Relaxed structures: In0.1875Al0.125Ga0.6875As0.875Sb0.125/Al0.25Ga0.75As on GaAs(001)

Each layer is strained to the substrate's lattice, and an alloy is one quasirandom cell.

A superlattice of the two layers (Al9As45Ga34In5Sb3), relaxed in r2SCAN:
96
Lattice="7.9917 0 0 0 7.9917 0 0 0 34.7391" pbc="T T T"
Ga 7.968 0.012 0.739
Ga 4.044 4.019 0.749
Ga 7.962 3.993 0.677
In 4.029 7.977 0.786
As 1.969 4.065 2.049
As 6.048 3.988 2.202
As 1.885 7.924 2.222
As 6.117 0.032 2.324
Ga 1.874 5.932 3.588
Ga 6.127 5.975 3.647
Ga 6.058 2.043 3.734
In 1.973 2.063 3.686
Sb 3.978 5.893 5.068
As 4.088 2.14 5.164
As 0.028 5.948 5.19
As 7.939 2.017 5.291
Ga 0.05 7.956 6.623
In 3.889 0.079 6.676
Ga 7.985 4.002 6.704
Al 4.013 3.939 6.781
As 1.973 3.973 8.153
As 6.026 3.988 8.178
As 1.866 0.006 8.266
Sb 6.068 7.979 8.275
Al 1.951 2.028 9.647
Ga 1.952 5.948 9.627
Ga 6.045 2.111 9.729
Ga 6.019 5.86 9.716
As 3.978 2.105 11.038
As 3.978 5.88 11.022
As 7.99 5.951 11.143
As 0.024 2.034 11.157
Ga 7.969 0.001 12.529
In 4.019 7.976 12.54
Ga 0.006 3.99 12.598
Ga 3.988 4.006 12.569
As 5.998 3.98 14.018
As 1.995 4.056 13.979
As 1.89 7.92 14.004
As 6.099 0.023 14.091
Ga 1.892 5.981 15.445
Ga 6.093 5.978 15.435
In 1.989 2 15.548
Ga 6.013 2.021 15.527
Sb 3.997 5.999 16.942
As 4.097 1.995 17.05
As 7.984 5.977 16.971
As 7.894 2.009 17.068
Ga 7.973 4.011 18.446
Al 7.972 7.973 18.419
Ga 4.024 0.062 18.509
Ga 4.017 3.937 18.5
As 1.976 0.015 19.856
As 1.985 3.984 19.868
As 6.008 4.002 19.909
As 6.021 7.986 19.904
Al 1.98 1.996 21.291
Ga 6.014 1.997 21.312
Al 2.001 5.998 21.266
Ga 5.994 5.995 21.319
As 0.008 1.998 22.732
As 3.991 1.998 22.693
As 0.014 5.994 22.706
As 3.985 5.995 22.702
Ga 3.997 0.001 24.115
Ga 0.002 4.003 24.132
Ga 3.997 3.996 24.116
Ga 0.002 7.986 24.132
As 2.005 0.003 25.536
As 2.005 3.996 25.538
As 5.99 4 25.536
As 5.99 7.991 25.534
Al 2.002 1.999 26.946
Ga 5.992 1.998 26.947
Ga 2.003 5.996 26.943
Ga 5.991 5.996 26.949
As 0.005 1.99 28.351
As 3.994 2 28.363
As 0.003 6.006 28.356
As 3.996 5.996 28.366
Ga 0.004 3.996 29.747
Al 0.008 0.006 29.783
Ga 3.996 0.003 29.779
Ga 3.996 3.998 29.779
As 2.003 0.003 31.212
As 5.995 0.008 31.186
As 1.982 4.001 31.184
As 6.013 3.994 31.165
Al 1.997 2.015 32.61
Ga 5.998 2.01 32.599
Al 1.987 5.986 32.616
Ga 6.01 5.988 32.575
As 7.987 1.988 34.025
As 4.004 2.086 34.004
As 4.022 5.914 33.967
As 7.969 6.013 34.033
